Relaxed structures: P213 ZrOS(110) on P4mm BaTiO3(110)

1 cell of ZrOS(110) on 2 of BaTiO3(110), with [001] along [1-10]; the film is strained by +0.0% and −1.5% in the plane and +0.9% along its normal. The learned potential PET-MAD placed the film on the substrate, for up to three pairs of terminations. DFT then relaxed up to 6 Å on each side of the interface, with the rest of the substrate held and the rest of the film rigid, and the same atoms of each slab alone.

The interface (14 Ba, 62 O, 20 S, 14 Ti and 20 Zr atoms), relaxed in r2SCAN+rVV10:
130
Lattice="0 5.6231 0 -8.0758 0 0 0 0 53.76" pbc="T T F"
O -6.103 1.396 6.812
O -2.065 1.396 6.812
Ba -4.04 5.618 7.834
Ba -0.002 5.618 7.834
O -4.111 2.929 7.995
O -0.073 2.929 7.995
Ti -6.017 2.592 8.076
Ti -1.979 2.592 8.076
O -6.12 4.353 9.319
O -2.082 4.353 9.319
O -6.091 1.456 9.483
O -2.053 1.456 9.483
Ba -8.06 2.79 10.832
Ba -4.022 2.79 10.832
Ti -5.972 5.542 10.789
Ti -1.935 5.542 10.789
O -4.129 5.612 10.787
O -0.091 5.612 10.787
O -6.101 1.406 12.215
O -2.063 1.406 12.215
O -6.101 4.217 12.215
O -2.063 4.217 12.215
Ba -8.063 0 13.621
Ba -4.025 0 13.621
Ti -5.989 2.812 13.621
O -4.123 2.812 13.621
Ti -1.951 2.812 13.621
O -0.085 2.812 13.621
O -6.101 1.406 15.026
O -2.063 1.406 15.026
O -6.101 4.217 15.026
O -2.063 4.217 15.026
Ti -5.989 0 16.432
O -4.123 0 16.432
Ti -1.951 0 16.432
O -0.085 0 16.432
Ba -8.063 2.812 16.432
Ba -4.025 2.812 16.432
O -6.101 1.406 17.838
O -2.063 1.406 17.838
O -6.101 4.217 17.838
O -2.063 4.217 17.838
Ba -8.063 0 19.244
Ba -4.025 0 19.244
Ti -5.989 2.812 19.244
O -4.123 2.812 19.244
Ti -1.951 2.812 19.244
O -0.085 2.812 19.244
O -6.112 1.438 20.638
O -2.062 1.449 20.627
O -6.093 4.237 20.685
O -2.069 4.24 20.693
O -4.139 0.056 22.036
Ba -8.066 2.819 21.987
Ba -4 2.829 22.007
Ti -5.946 5.601 22.072
Ti -1.945 5.595 22.11
O -0.115 5.615 22.086
O -6.166 1.459 23.41
O -2.014 1.513 23.399
O -6.078 4.386 23.582
O -2.173 4.449 23.619
Ti -5.958 2.766 24.642
O -4.144 2.772 24.633
O -0.107 3.026 24.63
Ti -1.908 2.769 24.716
Ba -0.006 0.116 25.06
Ba -3.98 0.17 25.453
O -1.948 1.695 26.185
O -6.401 1.829 26.212
S -4.316 3.423 27.346
S -0.749 4.192 27.674
O -3.548 0.552 28.008
Zr -6.745 2.741 28.049
Zr -2.204 1.98 28.364
O -0.152 1.393 28.531
O -6.259 4.446 29.145
Zr -4.191 4.876 29.388
O -2.922 3.268 29.883
S -5.6 1.517 30.002
Zr -7.717 5.611 29.968
S -2.155 0.527 30.601
S -0.166 3.32 31.265
Zr -2.753 2.806 31.908
O -7.479 0.461 31.983
S -4.873 4.286 31.965
Zr -6.208 2.006 32.56
O -4.193 1.526 32.73
O -2.195 4.335 33.223
Zr -0.178 4.82 33.416
S -1.515 1.472 34.001
O -6.986 3.277 33.984
Zr -3.631 5.613 34.01
S -6.222 0.521 34.66
S -4.21 3.338 35.358
O -3.445 0.47 36.036
Zr -6.793 2.801 36.009
S -0.833 4.285 36.02
Zr -2.174 2.008 36.605
O -0.155 1.526 36.802
O -6.233 4.335 37.295
Zr -4.216 4.82 37.488
S -5.553 1.472 38.073
O -2.948 3.277 38.056
Zr -7.669 5.613 38.082
S -2.184 0.521 38.732
S -0.172 3.338 39.43
O -7.483 0.47 40.108
Zr -2.755 2.801 40.081
S -4.87 4.285 40.092
Zr -6.212 2.008 40.677
O -4.193 1.526 40.874
O -2.195 4.335 41.367
Zr -0.178 4.82 41.56
S -1.518 1.479 42.145
O -6.971 3.273 42.12
Zr -3.606 0.01 42.16
S -6.209 0.495 42.843
S -4.222 3.334 43.471
Zr -6.732 2.793 44.135
S -0.809 4.277 44.107
O -3.43 0.462 44.214
O -0.165 1.621 44.885
Zr -2.247 2.051 44.878
O -6.261 4.141 45.605
Zr -4.214 4.792 45.595
Zr -7.719 0.022 45.938
O -3.071 3.307 46.151
S -5.643 1.256 46.468
S -1.921 0.428 46.938

The strained slab of P213 ZrOS(110) alone (20 O, 20 S and 20 Zr atoms), relaxed in r2SCAN+rVV10:
60
Lattice="0 5.6231 0 -8.0758 0 0 0 0 33.6" pbc="T T F"
S -4.464 3.241 6.929
S -0.741 4.096 7.376
O -3.307 0.505 7.697
Zr -6.736 2.87 7.907
Zr -2.174 2.004 8.243
O -0.129 1.369 8.269
O -6.222 4.442 8.979
Zr -4.134 4.88 8.962
O -2.941 3.292 9.633
Zr -7.723 0.01 9.719
S -5.561 1.484 9.738
S -2.161 0.534 10.382
S -0.167 3.321 11.007
O -7.478 0.474 11.735
Zr -2.766 2.826 11.676
S -4.857 4.296 11.699
Zr -6.191 2.016 12.304
O -4.185 1.534 12.482
O -2.187 4.343 12.975
Zr -0.17 4.828 13.168
O -6.978 3.285 13.736
S -1.507 1.481 13.753
Zr -3.623 5.621 13.762
S -6.213 0.529 14.412
S -4.201 3.346 15.11
O -3.437 0.478 15.787
Zr -6.785 2.809 15.761
S -0.824 4.293 15.772
Zr -2.166 2.016 16.357
O -0.147 1.534 16.554
O -6.225 4.343 17.047
Zr -4.208 4.828 17.24
S -5.545 1.481 17.825
O -2.94 3.285 17.808
Zr -7.661 5.621 17.834
S -2.175 0.529 18.484
S -0.164 3.346 19.182
Zr -2.747 2.809 19.833
S -4.862 4.293 19.844
O -7.474 0.478 19.86
Zr -6.204 2.016 20.428
O -4.185 1.534 20.626
O -2.187 4.343 21.119
Zr -0.17 4.828 21.312
Zr -3.598 0.018 21.912
S -1.51 1.487 21.897
O -6.963 3.281 21.872
S -6.201 0.503 22.595
S -4.214 3.342 23.223
Zr -6.724 2.801 23.887
S -0.8 4.285 23.859
O -3.421 0.47 23.966
O -0.157 1.629 24.637
Zr -2.239 2.059 24.63
Zr -4.205 4.8 25.347
O -6.253 4.149 25.357
Zr -7.71 0.03 25.69
O -3.062 3.315 25.903
S -5.634 1.264 26.22
S -1.913 0.436 26.69
